Relaxed surfaces of Mg2NiN2 (R-3m)

Miller indices refer to the conventional cell with roughly a = 3.5 Å, c = 18.4 Å. A slab's termination, or an adsorbate's site, needn't be the most stable one. Unless it was free, the lattice is the bulk crystal's, which may come from another functional.

A (0001) slab (16 Mg, 16 N and 8 Ni atoms), relaxed in r2SCAN+rVV10:
40
Lattice="6.3029 0 0 0 7.242 0 0 0 23.9581" pbc="T T F"
Mg 4.181 0.001 7.226
Mg 1.03 1.809 7.226
Mg 4.181 3.622 7.226
Mg 1.03 5.43 7.226
N 5.237 1.813 7.316
N 2.086 3.618 7.316
N 5.237 5.434 7.316
N 2.086 7.239 7.316
Ni 2.083 0.006 9.067
Ni 5.234 1.805 9.067
Ni 2.083 3.627 9.067
Ni 5.234 5.426 9.067
N 5.24 1.813 10.816
N 2.089 3.619 10.816
N 5.24 5.434 10.816
N 2.089 7.24 10.816
Mg 6.295 0 10.982
Mg 3.144 1.811 10.982
Mg 6.295 3.621 10.982
Mg 3.144 5.432 10.982
Mg 2.092 0 12.976
Mg 5.244 1.811 12.976
Mg 2.092 3.621 12.976
Mg 5.244 5.432 12.976
N 3.147 1.813 13.143
N 6.299 3.619 13.143
N 3.147 5.434 13.143
N 6.299 7.24 13.143
Ni 0.002 0.006 14.891
Ni 3.154 1.805 14.891
Ni 0.002 3.627 14.891
Ni 3.154 5.426 14.891
N 3.151 1.813 16.642
N 6.302 3.618 16.642
N 3.151 5.434 16.642
N 6.302 7.239 16.642
Mg 4.207 0.001 16.732
Mg 1.055 1.809 16.732
Mg 4.207 3.622 16.732
Mg 1.055 5.43 16.732
